Relaxed structures: Pm-3m TiRu(100) on Pnma PtSi(100)

7 cells of TiRu(100) on 3 of PtSi(100), with [012] along [011]; the film is strained by +1.4% and −3.6% in the plane and +0.6% along its normal. The learned potential PET-MAD placed the film on the substrate, for up to three pairs of terminations. DFT then relaxed up to 6 Å on each side of the interface, with the rest of the substrate held and the rest of the film rigid, and the same atoms of each slab alone.

The strained slab of Pm-3m TiRu(100) alone (28 Ru and 28 Ti atoms), relaxed in r2SCAN+rVV10:
56
Lattice="3.6061 5.9317 0 -7.2123 5.9317 0 0 0 24" pbc="T T F"
Ru -0.906 1.676 6.733
Ru 1.67 3.371 6.733
Ru -2.452 4.218 6.733
Ru 0.124 5.913 6.733
Ru -3.997 6.761 6.733
Ru -1.421 8.455 6.733
Ru -2.967 10.997 6.733
Ti -0.391 3.794 8.016
Ti -4.513 4.642 8.016
Ti 2.185 5.489 8.016
Ti -1.937 6.337 8.016
Ti -6.058 7.184 8.016
Ti 0.639 8.031 8.016
Ti -3.482 8.879 8.016
Ru -0.906 1.676 9.652
Ru 1.67 3.371 9.652
Ru -2.452 4.218 9.652
Ru 0.124 5.913 9.652
Ru -3.997 6.76 9.652
Ru -1.421 8.455 9.652
Ru -2.967 10.997 9.652
Ti -0.391 3.795 11.125
Ti -4.512 4.642 11.125
Ti 2.185 5.489 11.125
Ti -1.936 6.337 11.125
Ti -6.058 7.184 11.125
Ti 0.639 8.031 11.125
Ti -3.482 8.879 11.125
Ru -0.906 1.676 12.691
Ru 1.67 3.371 12.691
Ru -2.452 4.218 12.691
Ru 0.124 5.913 12.691
Ru -3.997 6.76 12.691
Ru -1.421 8.455 12.691
Ru -2.967 10.997 12.691
Ti -0.392 3.796 14.214
Ti -4.514 4.644 14.214
Ti 2.183 5.491 14.214
Ti -1.938 6.339 14.214
Ti -6.059 7.186 14.214
Ti 0.638 8.033 14.214
Ti -3.483 8.881 14.214
Ru -0.908 1.673 15.797
Ru 1.668 3.368 15.797
Ru -2.454 4.215 15.797
Ru 0.122 5.91 15.797
Ru -3.999 6.757 15.797
Ru -1.423 8.452 15.797
Ru -2.969 10.994 15.797
Ti -0.393 3.796 17.246
Ti -4.515 4.644 17.246
Ti 2.183 5.491 17.246
Ti -1.939 6.338 17.246
Ti -6.06 7.186 17.246
Ti 0.637 8.033 17.246
Ti -3.484 8.881 17.246

The interface (30 Pt, 28 Ru, 30 Si and 28 Ti atoms), relaxed in r2SCAN+rVV10:
116
Lattice="3.6061 5.9317 0 -7.2123 5.9317 0 0 0 38.4" pbc="T T F"
Si -6.319 6.442 6.624
Si -2.713 6.442 6.624
Si 0.893 6.442 6.624
Pt -0.911 1.81 7.439
Pt -4.517 7.742 7.439
Pt -0.911 7.742 7.439
Pt -2.712 4.213 7.546
Pt 0.895 4.213 7.546
Pt -2.712 10.145 7.546
Si -4.513 5.472 8.388
Si -0.907 5.472 8.388
Si 2.7 5.472 8.388
Si -2.709 2.467 9.22
Si 0.897 2.468 9.22
Si -2.709 8.399 9.22
Pt -0.907 1.109 10.276
Pt -4.513 7.041 10.276
Pt -0.907 7.041 10.276
Pt -2.712 4.755 10.365
Pt 0.894 4.755 10.365
Pt -2.712 10.687 10.365
Si -0.907 3.408 11.24
Si -4.513 9.34 11.24
Si -0.907 9.34 11.24
Si -6.311 6.422 12.106
Si -2.705 6.422 12.106
Si 0.902 6.422 12.106
Pt -0.901 1.819 13.073
Pt -2.705 4.113 13.13
Pt 0.902 4.113 13.13
Pt -4.508 7.751 13.073
Pt -0.901 7.751 13.073
Pt -2.705 10.044 13.13
Si -4.508 5.441 14.096
Si -0.901 5.441 14.096
Si 2.705 5.441 14.096
Si -2.724 2.502 14.917
Si 0.898 2.485 14.894
Si -2.696 8.432 14.917
Pt -0.9 1.175 15.837
Pt -4.499 7.095 15.825
Pt 0.848 4.785 15.885
Pt -0.901 7.097 15.881
Pt -2.719 10.741 15.929
Pt -2.742 4.787 15.973
Si -0.95 3.449 16.943
Si -4.496 9.403 16.857
Si -0.905 9.388 16.983
Si 0.861 6.413 17.692
Si -6.278 6.472 17.72
Si -2.682 6.365 17.799
Pt 0.893 3.986 18.638
Pt -4.452 7.748 18.584
Pt -0.943 1.761 18.667
Pt -0.917 7.675 18.727
Pt -2.554 10.097 18.757
Pt -2.714 4.143 18.856
Si 2.668 5.381 19.255
Si -0.672 5.354 19.682
Si -4.494 5.69 19.788
Ti -0.834 2.996 21.03
Ti -6.791 6.286 21.096
Ti 0.418 7.378 21.079
Ti -4.064 8.094 21.158
Ti -1.429 9.535 21.162
Ti 1.583 4.585 21.335
Ti -2.478 5.565 21.322
Ru -4.584 5.912 22.636
Ru 1.108 2.52 22.717
Ru -2.98 3.387 22.728
Ru -0.416 5.124 22.711
Ru -1.978 7.634 22.74
Ru -3.517 10.147 22.739
Ru 2.166 6.787 22.765
Ti -0.942 2.966 24.265
Ti 1.627 4.662 24.321
Ti -2.504 5.507 24.306
Ti -6.614 6.357 24.256
Ti 0.086 7.209 24.276
Ti -4.053 8.05 24.279
Ti -1.468 9.742 24.277
Ru 1.11 2.544 25.798
Ru -3.004 3.398 25.794
Ru -0.435 5.09 25.788
Ru -4.556 5.934 25.777
Ru 2.144 6.784 25.805
Ru -1.981 7.628 25.794
Ru -3.519 10.172 25.797
Ti -0.95 2.972 27.371
Ti 1.626 4.666 27.371
Ti -2.495 5.514 27.371
Ti -6.617 6.361 27.371
Ti 0.081 7.209 27.371
Ti -4.041 8.056 27.371
Ti -1.465 9.751 27.371
Ru 1.112 2.547 28.843
Ru -3.009 3.395 28.843
Ru -0.433 5.089 28.843
Ru -4.555 5.937 28.843
Ru 2.143 6.784 28.843
Ru -1.979 7.632 28.843
Ru -3.524 10.174 28.843
Ti -0.95 2.969 30.489
Ti 1.625 4.664 30.489
Ti -2.496 5.511 30.489
Ti -6.617 6.359 30.489
Ti 0.08 7.206 30.489
Ti -4.041 8.053 30.489
Ti -1.466 9.748 30.489
Ru 1.113 2.548 31.743
Ru -3.009 3.395 31.743
Ru -0.433 5.09 31.743
Ru -4.554 5.937 31.743
Ru 2.143 6.785 31.743
Ru -1.978 7.632 31.743
Ru -3.524 10.174 31.743

The strained slab of Pm-3m TiRu(100) alone (28 Ru and 28 Ti atoms), relaxed in r2SCAN+rVV10:
56
Lattice="3.6061 5.9317 0 -7.2123 5.9317 0 0 0 24" pbc="T T F"
Ti -0.969 2.946 6.777
Ti 1.607 4.641 6.777
Ti -2.515 5.489 6.777
Ti -6.636 6.336 6.777
Ti 0.061 7.183 6.777
Ti -4.06 8.031 6.777
Ti -1.484 9.726 6.777
Ru 1.091 2.524 8.182
Ru -3.031 3.372 8.182
Ru -0.455 5.066 8.182
Ru -4.576 5.914 8.182
Ru 2.121 6.761 8.182
Ru -2 7.608 8.182
Ru -3.546 10.15 8.182
Ti -0.97 2.947 9.798
Ti 1.606 4.642 9.798
Ti -2.515 5.489 9.798
Ti -6.637 6.337 9.798
Ti 0.06 7.184 9.798
Ti -4.061 8.032 9.798
Ti -1.485 9.726 9.798
Ru 1.091 2.524 11.293
Ru -3.03 3.371 11.293
Ru -0.454 5.066 11.293
Ru -4.576 5.913 11.293
Ru 2.122 6.76 11.293
Ru -2 7.608 11.293
Ru -3.545 10.15 11.293
Ti -0.97 2.948 12.87
Ti 1.606 4.642 12.87
Ti -2.515 5.49 12.87
Ti -6.636 6.337 12.87
Ti 0.061 7.185 12.87
Ti -4.061 8.032 12.87
Ti -1.485 9.727 12.87
Ru 1.092 2.523 14.342
Ru -3.029 3.37 14.342
Ru -0.453 5.065 14.342
Ru -4.574 5.913 14.342
Ru 2.123 6.76 14.342
Ru -1.999 7.607 14.342
Ru -3.544 10.15 14.342
Ti -0.97 2.945 15.988
Ti 1.605 4.64 15.988
Ti -2.516 5.487 15.988
Ti -6.637 6.335 15.988
Ti 0.06 7.182 15.988
Ti -4.061 8.029 15.988
Ti -1.485 9.724 15.988
Ru 1.093 2.524 17.242
Ru -3.029 3.371 17.242
Ru -0.453 5.066 17.242
Ru -4.574 5.913 17.242
Ru 2.123 6.761 17.242
Ru -1.998 7.608 17.242
Ru -3.544 10.15 17.242
